Relaxed structures from a DFT study of interstitial H at the (110) twin boundary in MnP-type NiSi

They can include metastable forms and reference structures, such as a clean host or a free molecule. Learned potentials proposed many of the starting structures, and made any amorphous part.

A bicrystal and its third vector (HNi72Si72), relaxed in r2SCAN:
145
Lattice="5.5689 6.1081 -0.0032 -5.5689 6.1081 0.0019 -0.0113 -0.0027 25.082" pbc="T T T"
Ni -0.31 5.521 0.011
Ni -0.31 11.63 0.008
Si -0.963 3.303 0.415
Si -0.963 9.411 0.414
Si -1.761 7 0.975
Si 3.808 6.999 0.972
Ni 0.385 1.61 1.334
Ni -2.459 4.823 1.307
Ni 3.11 4.823 1.304
Ni 0.385 7.718 1.334
Si -4.618 5.463 1.932
Si 0.951 5.462 1.929
Si 1.888 3.074 2.237
Si 1.888 9.182 2.237
Ni -0.347 3.756 2.735
Ni -0.347 9.864 2.733
Ni -3.113 6.893 2.864
Ni 2.456 6.894 2.861
Si -0.907 1.529 3.273
Si -0.907 7.638 3.272
Si -1.852 5.162 3.636
Si 3.717 5.162 3.633
Ni -2.442 2.938 4.197
Ni -5.225 5.919 4.163
Ni 0.344 5.919 4.16
Ni -2.442 9.046 4.196
Si 0.942 3.663 4.648
Si 0.942 9.771 4.647
Si -3.714 7.34 5.089
Si 1.855 7.34 5.087
Ni -0.343 1.965 5.529
Ni -0.343 8.073 5.529
Ni -3.122 5.084 5.58
Ni 2.447 5.084 5.578
Si -0.926 5.803 6.072
Si 4.643 5.804 6.068
Si -1.861 3.363 6.46
Si -1.862 9.471 6.459
Ni 0.335 4.083 6.948
Ni 0.335 10.191 6.946
Ni -2.445 7.2 7.001
Ni 3.124 7.201 6.999
Si 0.925 1.826 7.439
Si 0.925 7.934 7.44
Si -3.73 5.503 7.881
Si 1.839 5.503 7.879
Ni -0.345 6.226 8.336
Ni 5.224 6.226 8.333
Ni 2.437 3.246 8.366
Ni 2.438 9.354 8.364
Si -0.934 4.003 8.896
Si -0.934 10.109 8.893
Si -1.883 7.636 9.256
Si 3.689 7.636 9.256
Ni 0.326 2.269 9.666
Ni 0.326 8.377 9.667
Ni -2.439 5.412 9.796
Ni 3.132 5.408 9.794
Si -4.678 6.09 10.296
Si 0.894 6.091 10.294
Si 1.83 3.704 10.597
Si 1.838 9.813 10.588
Ni -0.329 4.343 11.226
Ni -3.18 7.556 11.197
Ni 2.397 7.556 11.192
Ni -0.323 10.441 11.23
Si -1.041 8.267 11.549
Si -1.025 2.166 11.558
Si -1.826 5.865 12.119
Si 3.754 5.86 12.098
Ni 0.304 0.592 12.546
Ni -2.474 3.649 12.525
Ni 3.096 3.65 12.523
Ni 0.307 6.715 12.544
Si 0.969 2.817 12.934
Si 0.942 8.945 12.882
Si -3.81 5.217 13.52
Si 1.785 5.248 13.508
Ni -3.12 7.399 13.845
Ni 2.459 7.44 13.833
Ni -0.36 4.535 13.85
Ni -0.39 10.608 13.88
Si -0.969 6.758 14.466
Si 4.613 6.76 14.471
Si -1.794 3.073 14.752
Si -1.907 9.155 14.78
H 1.985 8.44 15.162
Ni 0.365 2.351 15.267
Ni 0.326 8.449 15.299
Ni -2.463 5.317 15.409
Ni 3.101 5.345 15.414
Si 0.893 4.565 15.801
Si 0.882 10.717 15.818
Si -3.722 7.049 16.189
Si 1.775 6.943 16.292
Ni 2.43 3.17 16.74
Ni -0.378 6.287 16.713
Ni 5.21 6.305 16.715
Ni 2.431 9.272 16.72
Si -0.951 2.439 17.188
Si -0.968 8.552 17.212
Si -1.885 4.869 17.644
Si 3.699 4.877 17.641
Ni 0.317 4.137 18.071
Ni -2.466 7.132 18.138
Ni 3.101 7.141 18.132
Ni 0.328 10.248 18.07
Si -4.662 6.413 18.626
Si 0.882 6.405 18.654
Si 1.841 2.748 19.008
Si 1.84 8.857 19.008
Ni -0.358 2.025 19.502
Ni -0.359 8.139 19.515
Ni -3.145 5.015 19.557
Ni 2.425 5.015 19.554
Si -0.946 4.281 19.995
Si -0.945 10.393 19.992
Si -1.864 6.714 20.44
Si 3.708 6.713 20.435
Ni -2.461 2.861 20.921
Ni -5.246 5.991 20.89
Ni 0.319 5.988 20.898
Ni -2.461 8.97 20.922
Si 0.912 2.106 21.446
Si 0.915 8.214 21.454
Si -3.711 4.581 21.814
Si 1.859 4.579 21.813
Ni -0.35 3.836 22.221
Ni -0.35 9.945 22.219
Ni -3.155 6.808 22.354
Ni 2.417 6.806 22.352
Si 4.652 6.124 22.844
Si -0.921 6.125 22.851
Si -1.854 2.405 23.154
Si -1.854 8.514 23.154
Ni 3.149 4.66 23.749
Ni 0.304 1.765 23.778
Ni -2.422 4.659 23.752
Ni 0.303 7.873 23.78
Si 1.001 3.941 24.11
Si 1 10.049 24.108
Si -3.771 6.353 24.672
Si 1.799 6.352 24.671
Ni -3.117 8.57 25.077
Ni 2.452 8.57 25.074

A bicrystal and its third vector (HNi36Si36), relaxed in r2SCAN:
73
Lattice="5.5689 0 -0.0036 0 6.1081 -0.0032 -0.0162 -0.013 25.1163" pbc="T T T"
Ni 2.453 2.453 -0.002
Ni 5.254 5.519 0.015
Si 4.602 3.298 0.416
Si 3.802 0.89 0.979
Ni 0.382 1.606 1.343
Ni 3.107 4.82 1.311
Si 0.949 5.458 1.936
Si 1.885 3.07 2.244
Ni 5.219 3.752 2.737
Ni 2.452 0.782 2.87
Si 4.658 1.525 3.277
Si 3.715 5.159 3.641
Ni 3.124 2.934 4.202
Ni 0.341 5.914 4.167
Si 0.94 3.658 4.654
Si 1.851 1.228 5.094
Ni 5.223 1.96 5.534
Ni 2.444 5.079 5.584
Si 4.64 5.797 6.076
Si 3.706 3.36 6.464
Ni 3.121 1.088 7.007
Ni 0.334 4.078 6.955
Si 0.922 1.819 7.448
Si 1.836 5.499 7.887
Ni 5.222 0.11 8.341
Ni 2.436 3.24 8.371
Si 4.634 3.992 8.899
Si 3.687 1.522 9.262
Ni 0.325 2.259 9.676
Ni 3.131 5.403 9.8
Si 0.89 6.082 10.306
Si 1.835 3.7 10.597
Ni 2.389 1.442 11.198
Ni 5.243 4.326 11.236
Si 4.529 2.149 11.558
Si 3.749 5.855 12.11
Ni 3.1 3.644 12.533
Ni 0.304 0.598 12.566
Si 0.951 2.834 12.885
Si 1.784 5.23 13.536
Ni 2.459 1.32 13.836
Ni 5.207 4.52 13.871
Si 4.597 0.636 14.488
Si 3.76 3.066 14.771
H 2 2.284 15.188
Ni 0.345 2.316 15.326
Ni 3.093 5.32 15.443
Si 0.869 4.574 15.829
Si 1.771 0.81 16.34
Ni 5.179 0.165 16.752
Ni 2.421 3.144 16.752
Si 4.595 2.42 17.233
Si 3.676 4.848 17.679
Ni 0.308 4.114 18.098
Ni 3.089 1.012 18.178
Si 0.869 0.277 18.695
Si 1.824 2.73 19.044
Ni 5.194 2.009 19.551
Ni 2.411 4.993 19.594
Si 4.61 4.264 20.027
Si 3.693 0.582 20.481
Ni 0.307 5.969 20.936
Ni 3.093 2.84 20.956
Si 0.901 2.088 21.492
Si 1.846 4.558 21.854
Ni 5.205 3.817 22.254
Ni 2.401 0.68 22.395
Si 4.635 -0.004 22.89
Si 3.702 2.386 23.191
Ni 0.289 1.745 23.822
Ni 3.135 4.638 23.79
Si 0.986 3.921 24.148
Si 1.783 0.221 24.714
